Relaxed surfaces of MoWTe2Se2 (P-6m2)

Miller indices refer to the conventional cell with roughly a = 3.3 Å, c = 13.0 Å. A slab's termination, or an adsorbate's site, needn't be the most stable one. Unless it was free, the lattice is the bulk crystal's, which may come from another functional.

A (0001) slab (1 Mo, 2 Se, 2 Te and 1 W atoms), relaxed in r2SCAN+rVV10 with the first 2 atoms held:
6
Lattice="3.4114 0 0 -1.7057 2.9544 0 0 0 25.0671" pbc="T T F"
Se 0 1.97 10.626
Te 1.706 0.985 14.008
Se 0 1.97 7.371
W 1.706 0.985 8.998
Mo 0 1.97 15.854
Te 1.706 0.985 17.696

A (11-28) slab (10 Mo, 20 Se, 20 Te and 10 W atoms), relaxed in r2SCAN+rVV10 with the first 24 atoms held:
60
Lattice="5.9088 0 0 0 19.3431 0 0 0 28.2227" pbc="T T F"
Te 0.985 2.393 12.206
Se 4.924 16.932 12.237
Mo 1.97 4.903 12.298
W 3.939 14.575 12.298
Te 0.985 7.414 12.39
Se 4.924 12.218 12.358
Te 3.939 1.19 13.415
Se 1.97 15.729 13.446
Mo 4.924 3.7 13.507
W 0.985 13.372 13.507
Te 3.939 6.211 13.599
Se 1.97 11.015 13.567
Te 0.985 19.329 14.624
Mo 1.97 2.497 14.716
W 3.939 12.168 14.716
Se 4.924 14.525 14.655
Te 0.985 5.007 14.808
Se 4.924 9.811 14.776
Te 3.939 18.126 15.833
Mo 4.924 1.293 15.925
W 0.985 10.965 15.925
Se 1.97 13.322 15.864
Te 3.939 3.804 16.017
Se 1.97 8.608 15.985
Te 1.389 8.521 7.305
Se 4.639 17.079 7.73
Te 4.185 6.262 8.371
Se 1.645 15.989 8.74
Se 5.817 0.857 9.172
Te 1.401 10.298 9.308
Mo 5.878 7.926 9.608
W 0.083 17.97 9.571
Te 1.08 5.271 9.733
Mo 2.5 7.751 9.734
Se 4.888 14.347 9.968
W 3.835 16.585 9.951
Te 3.917 3.598 10.94
Mo 4.755 6.118 11.136
Se 2.056 18.005 11.14
Se 1.985 13.341 11.18
W 0.906 15.617 11.158
Te 4.16 8.901 11.376
Te 1.206 16.639 16.847
Se 4.939 12.199 17.043
Mo 1.8 0.079 17.086
Se 5.011 7.535 17.083
W 3.86 9.923 17.065
Te 0.963 2.599 17.282
W 0.881 8.955 18.272
Se 1.933 11.193 18.255
Te 4.034 0.926 18.49
Mo 5.455 17.789 18.489
Mo 2.923 17.614 18.615
W 3.038 7.57 18.652
Te 4.355 15.242 18.915
Se 2.862 5.339 19.051
Se 4.6 9.552 19.483
Te 1.23 19.278 19.852
Se 1.685 8.461 20.492
Te 4.343 17.019 20.918

A (10-13) slab (10 Mo, 20 Se, 20 Te and 10 W atoms), relaxed in r2SCAN+rVV10 with the first 22 atoms held:
60
Lattice="6.8229 0 0 1.7057 16.325 0 0 0 27.1453" pbc="T T F"
W 1.706 3.083 11.562
W 5.117 3.083 11.562
Se 3.411 4.985 11.619
Se 6.823 4.985 11.619
Te 3.411 8.895 11.801
Te 6.823 8.895 11.801
Mo 1.706 10.978 11.975
Mo 5.117 10.978 11.975
Se 1.706 0.647 12.332
Se 5.117 0.647 12.332
Te 3.411 11.993 13.804
Te 6.823 11.993 13.804
W 3.411 1.479 14.043
W 6.823 1.479 14.043
Se 1.706 3.381 14.1
Se 5.117 3.381 14.1
Te 1.706 7.291 14.282
Te 5.117 7.291 14.282
Mo 3.411 9.374 14.456
Mo 6.823 9.374 14.456
Se 1.706 15.368 14.813
Se 5.117 15.368 14.813
Se 1.706 3.652 7.481
Te 3.668 14.128 7.507
Te 6.566 14.129 7.509
Se 5.117 5.511 7.92
W 3.29 4.518 9.186
W 6.945 4.518 9.186
Se 1.706 6.448 9.212
Te 5.117 10.521 9.196
Te 1.706 10.615 9.221
Mo 3.502 12.6 9.542
Mo 6.732 12.599 9.543
Se 3.423 2.138 9.899
Se 6.811 2.138 9.899
Te 1.706 13.657 11.238
Te 5.116 13.708 11.316
Te 1.706 10.25 16.371
Te 5.117 10.294 16.353
Se 3.379 1.82 16.536
Se 6.856 1.82 16.536
W 3.411 16.24 16.49
W 6.823 16.252 16.508
Te 3.434 5.477 16.75
Te 6.8 5.477 16.75
Mo 1.705 7.602 17.013
Mo 5.118 7.651 16.98
Se 6.824 13.779 17.015
Se 3.411 13.814 17.42
W 5.397 14.888 18.719
W 8.249 14.889 18.72
Se 5.117 0.595 18.944
Te 3.415 8.551 18.97
Te 6.819 8.551 18.97
Se 1.706 0.204 19.073
Mo 3.801 6.002 19.248
Mo 6.433 6.001 19.248
Te 1.706 4.477 20.029
Se 6.822 13.808 20.418
Te 5.117 4.754 21.149
